Relaxed structures: Imma Zn2SnO4(101) [spinel (111)] on P-3m1 HfS2(0001)

2 cells of Zn2SnO4(101) on 6 of HfS2(0001), with [1-1-1] along [1-100]; the film is strained by +3.5% and +0.8% in the plane and −1.7% along its normal. The learned potential PET-MAD placed the film on the substrate, for up to three pairs of terminations. DFT then relaxed up to 6 Å on each side of the interface, with the rest of the substrate held and the rest of the film rigid, and the same atoms of each slab alone.

The interface (24 Hf, 80 O, 48 S, 20 Sn and 40 Zn atoms), relaxed in r2SCAN+rVV10:
212
Lattice="0 6.287 0 -10.8895 0 0 0 0 60.48" pbc="T T F"
S -9.076 1.04 7.16
S -5.446 1.04 7.16
S -1.817 1.04 7.16
S -7.261 4.183 7.16
S -3.631 4.183 7.16
S -0.002 4.183 7.16
Hf -9.08 3.13 8.595
Hf -5.45 3.13 8.595
Hf -1.82 3.13 8.595
Hf -7.265 6.273 8.595
Hf -3.635 6.273 8.595
Hf -0.005 6.273 8.595
S -7.263 2.088 10.03
S -3.633 2.088 10.03
S -0.003 2.088 10.03
S -9.078 5.232 10.03
S -5.448 5.232 10.03
S -1.818 5.232 10.03
S -9.075 1.048 13.041
S -5.445 1.048 13.041
S -1.815 1.048 13.041
S -7.26 4.191 13.041
S -3.63 4.191 13.041
S 0 4.191 13.041
Hf -7.26 0 14.477
Hf -3.63 0 14.477
Hf 0 0 14.477
Hf -9.075 3.143 14.477
Hf -5.445 3.143 14.477
Hf -1.815 3.143 14.477
S -7.26 2.096 15.913
S -3.63 2.096 15.913
S 0 2.096 15.913
S -9.075 5.239 15.913
S -5.445 5.239 15.913
S -1.815 5.239 15.913
S -9.075 1.048 18.926
S -5.445 1.048 18.926
S -1.815 1.048 18.926
S -7.26 4.191 18.926
S -3.63 4.191 18.926
S 0 4.191 18.926
Hf -7.26 0 20.362
Hf -3.63 0 20.362
Hf 0 0 20.362
Hf -9.075 3.143 20.362
Hf -5.445 3.143 20.362
Hf -1.815 3.143 20.362
S -7.26 2.096 21.798
S -3.63 2.096 21.798
S 0 2.096 21.798
S -9.075 5.239 21.798
S -5.445 5.239 21.798
S -1.815 5.239 21.798
S -7.276 4.154 24.709
S -9.118 1.036 24.787
S -5.397 1.043 24.767
S -3.55 4.226 24.809
S -0.061 4.248 24.826
S -1.819 1.089 24.884
Hf -9.158 3.163 26.147
Hf -5.381 3.185 26.116
Hf -7.244 6.224 26.101
Hf -3.614 0.008 26.313
Hf -0.031 0.039 26.337
Hf -1.799 3.176 26.364
S -7.256 2.09 27.49
S -5.492 5.221 27.632
S -10.839 2.143 27.732
S -3.689 2.134 27.715
S -9.02 5.23 27.659
S -1.821 5.277 27.772
Zn -7.116 2.274 29.672
Zn -9.012 5.265 30.523
Zn -3.581 2.092 30.551
O -2.668 0.464 30.704
O -8.014 0.699 30.668
O -5.527 2.077 30.722
O -8.059 3.576 30.726
O -2.64 3.746 30.674
O -10.872 5.258 30.727
O -10.751 2.193 30.773
O -5.398 5.304 30.831
Zn -0.86 0.575 31.625
Sn -0.847 3.721 31.74
Sn -3.556 5.265 31.746
Sn -6.27 0.514 31.908
Sn -9.056 2.131 31.907
Zn -6.255 3.728 31.973
O -1.612 2.171 32.927
O -1.806 5.182 32.913
O -4.51 0.476 33.009
O -9.95 0.665 32.985
O -7.237 2.055 32.967
O -9.977 3.624 33.007
O -4.478 3.821 32.978
O -7.12 5.303 33.011
Zn -3.488 2.182 33.56
Zn -9.036 5.311 33.582
Zn -0.031 2.042 34.228
Zn -5.36 5.219 34.265
Zn -1.851 5.079 34.909
Zn -7.3 1.943 35.001
O -0.857 0.511 35.537
O -3.586 2.076 35.545
O -6.301 3.655 35.537
O -9.031 5.22 35.545
O -6.31 0.292 35.557
O -9.217 1.968 35.554
O -0.866 3.436 35.557
O -3.773 5.111 35.554
Sn -9.982 0.427 36.68
Zn -4.537 0.427 36.679
Sn -1.815 1.998 36.681
Zn -9.982 3.57 36.679
Sn -4.537 3.57 36.68
Sn -7.259 5.142 36.681
O -8.219 0.342 37.824
O -2.767 0.561 37.805
O -0.044 1.92 37.817
O -5.304 2.028 37.804
O -2.774 3.485 37.824
O -8.212 3.705 37.805
O -5.489 5.064 37.817
O -10.749 5.172 37.804
Zn -7.215 2.063 38.38
Zn -1.77 5.207 38.38
Zn -3.66 1.951 39.101
Zn -9.105 5.095 39.101
Zn -0.1 1.839 39.822
Zn -5.544 4.983 39.822
O -9.995 0.197 40.398
O -4.542 0.416 40.378
O -2.013 1.872 40.395
O -7.271 1.981 40.385
O -4.551 3.34 40.398
O -9.986 3.559 40.378
O -7.458 5.016 40.395
O -1.826 5.124 40.385
Zn -8.222 0.331 41.52
Sn -2.778 0.332 41.521
Sn -5.5 1.903 41.522
Sn -8.222 3.475 41.521
Zn -2.777 3.475 41.52
Sn -0.055 5.046 41.522
O -6.452 0.466 42.646
O -8.989 1.933 42.645
O -1.007 3.61 42.646
O -3.545 5.077 42.645
O -1.014 0.246 42.664
O -3.729 1.825 42.658
O -6.459 3.39 42.664
O -9.174 4.968 42.658
Zn -0.01 1.968 43.221
Zn -5.455 5.111 43.221
Zn -7.345 1.856 43.942
Zn -1.9 4.999 43.942
Zn -3.785 1.744 44.663
Zn -9.229 4.887 44.663
O -2.791 0.102 45.239
O -8.226 0.321 45.219
O -5.698 1.777 45.236
O -0.066 1.886 45.226
O -8.236 3.245 45.239
O -2.782 3.464 45.219
O -0.253 4.92 45.236
O -5.511 5.029 45.226
Sn -6.463 0.236 46.362
Zn -1.018 0.236 46.361
Sn -9.184 1.808 46.363
Zn -6.462 3.379 46.361
Sn -1.018 3.38 46.362
Sn -3.74 4.951 46.363
O -4.699 0.151 47.505
O -10.137 0.371 47.487
O -7.414 1.729 47.499
O -1.785 1.838 47.486
O -10.144 3.294 47.505
O -4.692 3.514 47.487
O -1.969 4.873 47.499
O -7.23 4.981 47.486
Zn -3.695 1.872 48.062
Zn -9.14 5.016 48.062
Zn -0.09 1.771 48.82
Zn -5.641 4.858 48.78
Zn -7.521 1.625 49.483
Zn -1.953 4.778 49.459
O -6.498 0.002 50.038
O -1.044 0.184 50.031
O -1.092 3.128 50.048
O -6.462 3.328 50.035
O -9.392 1.652 50.093
O -3.857 4.777 50.052
O -9.167 4.938 50.077
O -3.782 1.724 50.15
Zn -4.746 0.068 51.038
Sn -1.922 1.665 51.168
Sn -4.737 3.308 51.181
Sn -10.136 0.083 51.276
Sn -7.442 4.847 51.279
Zn -10.114 3.217 51.432
O -5.588 4.846 52.193
O -8.348 0.073 52.334
O -0.226 1.605 52.255
O -8.319 3.369 52.312
O -0.109 4.817 52.251
O -2.89 0.2 52.419
O -5.524 1.796 52.447
Zn -7.479 1.732 52.476
O -2.985 3.097 52.457
Zn -1.94 4.788 52.455
Zn -3.898 1.502 53.311

The strained slab of Imma Zn2SnO4(101) [spinel (111)] alone (80 O, 20 Sn and 40 Zn atoms), relaxed in r2SCAN+rVV10:
140
Lattice="0 6.287 0 -10.8895 0 0 0 0 36" pbc="T T F"
Zn -6.249 3.711 6.553
O -5.411 2.048 6.726
Zn -3.498 2.05 6.704
O -2.614 0.438 6.845
O -8.104 3.672 6.811
Zn -9.078 5.31 6.763
O -5.327 5.344 6.827
O -8.049 0.647 6.856
O -10.774 2.231 6.891
O -2.642 3.726 6.856
O -0.028 5.288 6.904
Zn -0.825 0.62 7.728
Sn -6.278 0.573 7.838
Sn -9.016 2.17 7.876
Sn -0.829 3.739 7.886
Sn -3.518 5.267 7.85
O -4.506 0.57 9.017
O -9.898 0.746 9.099
O -7.23 2.023 9.134
O -1.579 2.192 9.083
O -9.909 3.645 9.12
O -1.826 5.168 9.086
O -4.441 3.901 9.181
O -7.063 5.448 9.188
Zn -6.345 3.68 9.304
Zn -3.411 2.253 9.688
Zn -9.055 5.382 9.689
Zn -10.853 2.079 10.325
Zn -5.151 5.63 10.399
Zn -1.807 5.088 11.05
Zn -7.367 1.859 11.183
O -6.306 0.301 11.699
O -0.853 0.52 11.68
O -9.213 1.976 11.696
O -3.582 2.085 11.687
O -0.862 3.444 11.699
O -6.298 3.664 11.68
O -3.769 5.12 11.696
O -9.027 5.228 11.687
Sn -9.978 0.435 12.822
Zn -4.533 0.435 12.822
Sn -1.811 2.007 12.824
Zn -9.978 3.579 12.822
Sn -4.534 3.579 12.822
Sn -7.255 5.15 12.824
O -2.763 0.57 13.948
O -5.301 2.037 13.947
O -8.208 3.714 13.948
O -10.745 5.181 13.947
O -8.215 0.35 13.966
O -0.04 1.929 13.959
O -2.77 3.494 13.966
O -5.485 5.072 13.959
Zn -7.211 2.071 14.522
Zn -1.766 5.215 14.522
Zn -3.656 1.96 15.243
Zn -9.101 5.103 15.243
Zn -0.096 1.848 15.965
Zn -5.541 4.991 15.965
O -9.991 0.206 16.54
O -4.538 0.425 16.521
O -2.009 1.881 16.537
O -7.267 1.99 16.528
O -4.547 3.349 16.54
O -9.982 3.568 16.521
O -7.454 5.024 16.537
O -1.822 5.133 16.528
Zn -8.218 0.34 17.663
Sn -2.774 0.34 17.663
Sn -5.496 1.912 17.665
Sn -8.219 3.484 17.663
Zn -2.773 3.483 17.663
Sn -0.051 5.055 17.665
O -1.011 0.255 18.807
O -6.448 0.475 18.788
O -3.725 1.833 18.8
O -8.986 1.942 18.788
O -6.455 3.398 18.807
O -1.004 3.618 18.788
O -9.17 4.977 18.8
O -3.541 5.085 18.788
Zn -0.006 1.976 19.363
Zn -5.451 5.12 19.363
Zn -7.341 1.864 20.084
Zn -1.896 5.008 20.084
Zn -3.781 1.753 20.805
Zn -9.226 4.896 20.805
O -2.787 0.11 21.381
O -8.223 0.329 21.361
O -5.694 1.785 21.378
O -0.062 1.894 21.369
O -8.232 3.254 21.381
O -2.778 3.473 21.361
O -0.249 4.929 21.378
O -5.507 5.038 21.369
Sn -6.459 0.245 22.504
Zn -1.014 0.245 22.503
Sn -9.181 1.816 22.505
Zn -6.458 3.388 22.503
Sn -1.014 3.388 22.504
Sn -3.736 4.96 22.505
O -4.696 0.159 23.648
O -10.133 0.379 23.629
O -7.41 1.738 23.641
O -1.781 1.846 23.628
O -10.14 3.303 23.648
O -4.689 3.523 23.629
O -1.965 4.881 23.641
O -7.226 4.99 23.628
Zn -3.691 1.881 24.204
Zn -9.136 5.024 24.204
Zn -5.637 4.867 24.922
Zn -0.086 1.779 24.962
Zn -7.517 1.633 25.626
Zn -1.95 4.787 25.601
O -6.494 0.01 26.18
O -1.04 0.193 26.173
O -9.389 1.661 26.236
O -1.088 3.137 26.19
O -6.458 3.337 26.177
O -3.853 4.785 26.194
O -9.163 4.946 26.22
O -3.779 1.733 26.292
Zn -4.742 0.076 27.181
Sn -1.918 1.674 27.31
Sn -4.733 3.316 27.324
Sn -10.132 0.091 27.418
Sn -7.438 4.856 27.421
Zn -10.11 3.226 27.574
O -5.584 4.855 28.336
O -0.222 1.613 28.397
O -0.105 4.826 28.394
O -8.344 0.082 28.477
O -8.316 3.377 28.454
O -2.886 0.209 28.561
Zn -7.475 1.741 28.618
O -5.52 1.804 28.589
O -2.981 3.106 28.599
Zn -1.937 4.797 28.597
Zn -3.894 1.511 29.453
